Relaxed structures: Pm-3m KMgF3(110) on P-3m1 CaMg2As2(0001)

4 cells of KMgF3(110) on 5 of CaMg2As2(0001), with [001] along [1-100]; the film is strained by −3.0% and −5.0% in the plane and +2.9% along its normal. The learned potential PET-MAD placed the film on the substrate, for up to three pairs of terminations. DFT then relaxed up to 6 Å on each side of the interface, with the rest of the substrate held and the rest of the film rigid, and the same atoms of each slab alone.

The interface (30 As, 15 Ca, 84 F, 28 K and 58 Mg atoms), relaxed in r2SCAN+rVV10:
215
Lattice="0 7.5092 0 -10.8386 -3.7546 0 0 0 56" pbc="T T F"
Mg -8.674 -2.499 7.554
Mg -6.506 1.256 7.554
Mg -2.171 1.256 7.554
Mg -4.338 5.011 7.554
Mg -0.003 5.011 7.554
As -6.505 -1.248 8.173
As -8.673 2.506 8.173
As -4.337 2.506 8.173
As -0.002 2.506 8.173
As -2.17 6.261 8.173
Ca -10.835 -3.75 10.007
Ca -8.667 0.004 10.007
Ca -4.332 0.004 10.007
Ca -6.5 3.759 10.007
Ca -2.164 3.759 10.007
As -8.671 -2.504 11.755
As -6.503 1.251 11.755
As -2.167 1.251 11.755
As -4.335 5.006 11.755
As 0 5.006 11.755
Mg -6.503 -1.252 12.573
Mg -8.671 2.503 12.573
Mg -4.335 2.503 12.573
Mg 0 2.503 12.573
Mg -2.168 6.258 12.573
Mg -8.671 -2.503 14.476
Mg -6.503 1.251 14.476
Mg -2.168 1.252 14.476
Mg -4.335 5.006 14.476
Mg 0 5.006 14.476
As -6.503 -1.252 15.294
As -8.671 2.503 15.294
As -4.335 2.503 15.294
As 0 2.503 15.294
As -2.168 6.258 15.294
Ca -8.671 0 17.074
Ca -4.335 0 17.074
Ca 0 0 17.074
Ca -6.503 3.755 17.074
Ca -2.168 3.755 17.074
As -8.671 -2.503 18.854
As -6.503 1.251 18.854
As -2.168 1.252 18.854
As -4.335 5.006 18.854
As 0 5.006 18.854
Mg -6.503 -1.252 19.673
Mg -8.671 2.503 19.673
Mg -4.335 2.503 19.673
Mg 0 2.503 19.673
Mg -2.168 6.258 19.673
Mg -8.671 -2.503 21.575
Mg -6.503 1.251 21.575
Mg -2.168 1.252 21.575
Mg -4.335 5.006 21.575
Mg 0 5.006 21.575
As -6.495 -1.26 22.395
As -8.669 2.516 22.408
As -4.328 2.504 22.384
As -0.005 2.491 22.397
As -2.17 6.26 22.392
Ca -8.662 -0.072 24.131
Ca -0.054 0.023 24.136
Ca -6.422 3.787 24.141
Ca -4.292 0.007 24.208
Ca -2.202 3.746 24.207
As -10.772 1.199 25.781
As -6.532 1.226 25.78
As -2.322 1.304 26.136
As -4.189 5.036 26.076
As -8.657 -2.473 26.303
Mg -8.651 2.482 26.301
Mg -6.363 -1.204 26.712
Mg -0.115 2.529 26.72
Mg -1.918 6.301 26.735
Mg -4.583 2.563 26.782
F -0.919 6.492 28.462
F -5.938 -1.042 28.608
F -5.455 2.636 28.664
F -0.308 2.633 28.683
K -10.018 0.928 29.466
K -9.958 -3.104 29.603
K -4.536 4.649 29.716
K -4.505 0.681 29.821
F -7.434 0.795 29.75
Mg -7.023 2.639 29.84
F -1.97 4.52 29.843
F -7.293 4.51 29.878
Mg -7.238 -1.095 29.957
Mg -1.732 2.644 29.956
F -1.929 0.77 30.087
Mg -1.795 6.394 30.084
F -8.682 -1.1 31.21
F -8.594 2.642 31.184
F -3.229 2.694 31.246
F -3.23 6.355 31.333
F -5.931 -1.063 31.393
F -5.897 2.592 31.389
F -0.512 2.707 31.431
F -0.426 6.332 31.366
F -9.92 -2.989 32.735
Mg -9.925 -1.104 32.748
Mg -9.88 2.642 32.736
Mg -4.532 -1.109 32.803
F -9.88 0.771 32.834
K -7.236 0.783 32.785
F -4.471 0.767 32.777
K -1.785 0.781 32.818
Mg -4.5 2.648 32.756
K -7.23 4.508 32.754
F -4.541 4.525 32.796
K -1.798 4.515 32.826
F -8.545 -1.129 34.183
F -5.855 -1.095 34.234
F -5.842 2.634 34.222
F -0.416 2.638 34.234
F -8.541 2.667 34.189
F -3.132 2.652 34.197
F -3.143 6.396 34.213
F -0.422 6.41 34.208
K -9.916 -2.985 35.653
Mg -7.206 -1.108 35.653
K -9.916 0.769 35.653
F -7.206 0.769 35.653
K -4.497 0.769 35.653
F -1.787 0.769 35.653
Mg -7.206 2.647 35.653
Mg -1.787 2.647 35.653
F -7.206 4.524 35.653
K -4.497 4.524 35.653
F -1.787 4.524 35.653
Mg -1.787 6.401 35.653
F -8.561 -1.108 37.09
F -5.851 -1.108 37.09
F -8.561 2.647 37.09
F -5.851 2.647 37.09
F -3.142 2.647 37.09
F -0.432 2.647 37.09
F -3.142 6.401 37.09
F -0.432 6.401 37.09
F -9.916 -2.985 38.528
Mg -9.916 -1.108 38.528
Mg -4.497 -1.108 38.528
F -9.916 0.769 38.528
K -7.206 0.769 38.528
F -4.497 0.769 38.528
K -1.787 0.769 38.528
Mg -9.916 2.647 38.528
Mg -4.497 2.647 38.528
K -7.206 4.524 38.528
F -4.497 4.524 38.528
K -1.787 4.524 38.528
F -8.561 -1.108 39.965
F -5.851 -1.108 39.965
F -8.561 2.647 39.965
F -5.851 2.647 39.965
F -3.142 2.647 39.965
F -0.432 2.647 39.965
F -3.142 6.401 39.965
F -0.432 6.401 39.965
K -9.916 -2.985 41.403
Mg -7.206 -1.108 41.403
K -9.916 0.769 41.403
F -7.206 0.769 41.403
K -4.497 0.769 41.403
F -1.787 0.769 41.403
Mg -7.206 2.647 41.403
Mg -1.787 2.647 41.403
F -7.206 4.524 41.403
K -4.497 4.524 41.403
F -1.787 4.524 41.403
Mg -1.787 6.401 41.403
F -8.561 -1.108 42.84
F -5.851 -1.108 42.84
F -8.561 2.647 42.84
F -5.851 2.647 42.84
F -3.142 2.647 42.84
F -0.432 2.647 42.84
F -3.142 6.401 42.84
F -0.432 6.401 42.84
F -9.916 -2.985 44.283
Mg -9.917 -1.107 44.295
Mg -4.497 -1.107 44.295
F -9.916 0.77 44.283
K -7.234 0.767 44.256
F -4.497 0.77 44.283
K -1.815 0.767 44.256
Mg -9.917 2.647 44.295
Mg -4.497 2.647 44.295
K -7.234 4.521 44.256
F -4.497 4.524 44.283
K -1.815 4.521 44.256
F -5.924 -1.107 45.643
F -5.924 2.647 45.643
F -0.505 2.647 45.643
F -0.505 6.402 45.643
F -8.621 -1.107 45.807
F -3.201 -1.107 45.807
F -8.621 2.647 45.807
F -3.201 2.647 45.807
Mg -7.144 -1.106 47.123
Mg -7.144 2.649 47.123
Mg -1.724 2.649 47.123
Mg -1.724 6.403 47.123
K -10.018 -2.981 47.326
K -10.018 0.773 47.326
F -7.491 0.771 47.324
K -4.599 0.773 47.326
F -2.072 0.771 47.324
F -7.491 4.525 47.324
K -4.599 4.528 47.326
F -2.072 4.525 47.324
F -5.797 -1.105 48.412
F -5.797 2.65 48.412
F -0.378 2.65 48.412
F -0.378 6.404 48.412

The strained slab of Pm-3m KMgF3(110) alone (84 F, 28 K and 28 Mg atoms), relaxed in r2SCAN+rVV10:
140
Lattice="0 7.5092 0 -10.8386 -3.7546 0 0 0 33.6" pbc="T T F"
F -5.748 -1.106 6.929
F -5.748 2.647 6.929
F -0.327 2.65 6.93
F -0.328 6.401 6.929
K -9.976 -2.984 7.988
K -9.977 0.771 7.997
F -7.432 0.77 8.028
K -4.559 0.771 7.995
F -2.014 0.77 8.023
F -7.432 4.525 8.023
K -4.557 4.525 7.988
F -2.013 4.525 8.027
Mg -7.101 -1.107 8.206
Mg -7.101 2.648 8.206
Mg -1.681 2.647 8.206
Mg -1.681 6.403 8.206
F -8.589 -1.109 9.514
F -8.589 2.649 9.514
F -3.17 2.647 9.514
F -3.17 6.402 9.514
F -5.893 -1.109 9.696
F -5.893 2.648 9.696
F -0.473 2.645 9.696
F -0.474 6.404 9.696
F -9.877 -2.985 11.05
Mg -9.88 -1.108 11.031
Mg -4.46 -1.108 11.031
F -9.877 0.77 11.044
F -4.458 0.77 11.046
Mg -9.88 2.647 11.031
Mg -4.46 2.647 11.031
F -4.457 4.524 11.048
K -7.191 0.769 11.071
K -1.774 0.77 11.07
K -7.192 4.524 11.071
K -1.773 4.524 11.069
F -8.514 -1.107 12.47
F -5.802 -1.108 12.501
F -8.514 2.646 12.469
F -5.802 2.646 12.501
F -3.095 2.646 12.469
F -0.383 2.648 12.501
F -3.094 6.402 12.469
F -0.382 6.4 12.501
K -9.877 -2.986 13.926
Mg -7.168 -1.108 13.926
K -9.877 0.769 13.926
F -7.168 0.769 13.926
K -4.458 0.769 13.926
F -1.748 0.769 13.926
Mg -7.168 2.646 13.926
Mg -1.748 2.646 13.926
F -7.168 4.524 13.926
K -4.458 4.524 13.926
F -1.748 4.524 13.926
Mg -1.748 6.401 13.926
F -8.523 -1.108 15.364
F -5.813 -1.108 15.364
F -8.523 2.646 15.364
F -5.813 2.646 15.364
F -3.103 2.646 15.364
F -0.394 2.646 15.364
F -3.103 6.401 15.364
F -0.394 6.401 15.364
F -9.877 -2.986 16.801
Mg -9.877 -1.108 16.801
Mg -4.458 -1.108 16.801
F -9.877 0.769 16.801
K -7.168 0.769 16.801
F -4.458 0.769 16.801
K -1.748 0.769 16.801
Mg -9.877 2.646 16.801
Mg -4.458 2.646 16.801
K -7.168 4.524 16.801
F -4.458 4.524 16.801
K -1.748 4.524 16.801
F -8.523 -1.108 18.239
F -5.813 -1.108 18.239
F -8.523 2.646 18.239
F -5.813 2.646 18.239
F -3.103 2.646 18.239
F -0.394 2.646 18.239
F -3.103 6.401 18.239
F -0.394 6.401 18.239
K -9.877 -2.986 19.676
Mg -7.168 -1.108 19.676
K -9.877 0.769 19.676
F -7.168 0.769 19.676
K -4.458 0.769 19.676
F -1.748 0.769 19.676
Mg -7.168 2.646 19.676
Mg -1.748 2.646 19.676
F -7.168 4.524 19.676
K -4.458 4.524 19.676
F -1.748 4.524 19.676
Mg -1.748 6.401 19.676
F -8.523 -1.108 21.114
F -5.813 -1.108 21.114
F -8.523 2.646 21.114
F -5.813 2.646 21.114
F -3.103 2.646 21.114
F -0.394 2.646 21.114
F -3.103 6.401 21.114
F -0.394 6.401 21.114
K -7.195 0.767 22.529
K -1.776 0.767 22.529
K -7.195 4.521 22.529
K -1.776 4.521 22.529
F -9.878 -2.985 22.556
Mg -9.878 -1.108 22.568
Mg -4.459 -1.108 22.568
F -9.878 0.77 22.556
F -4.459 0.77 22.556
Mg -9.878 2.647 22.568
Mg -4.459 2.647 22.568
F -4.459 4.524 22.556
F -5.885 -1.108 23.916
F -5.885 2.647 23.916
F -0.466 2.647 23.916
F -0.466 6.401 23.916
F -8.582 -1.108 24.08
F -8.582 2.647 24.08
F -3.163 2.647 24.08
F -3.163 6.402 24.08
Mg -7.105 -1.106 25.396
Mg -7.105 2.648 25.396
Mg -1.686 2.648 25.396
Mg -1.686 6.403 25.396
K -9.98 -2.982 25.599
K -9.98 0.773 25.599
F -7.452 0.771 25.597
K -4.56 0.773 25.599
F -2.033 0.771 25.597
F -7.452 4.525 25.597
K -4.56 4.527 25.599
F -2.033 4.525 25.597
F -5.759 -1.105 26.685
F -5.759 2.649 26.685
F -0.339 2.649 26.685
F -0.339 6.404 26.685
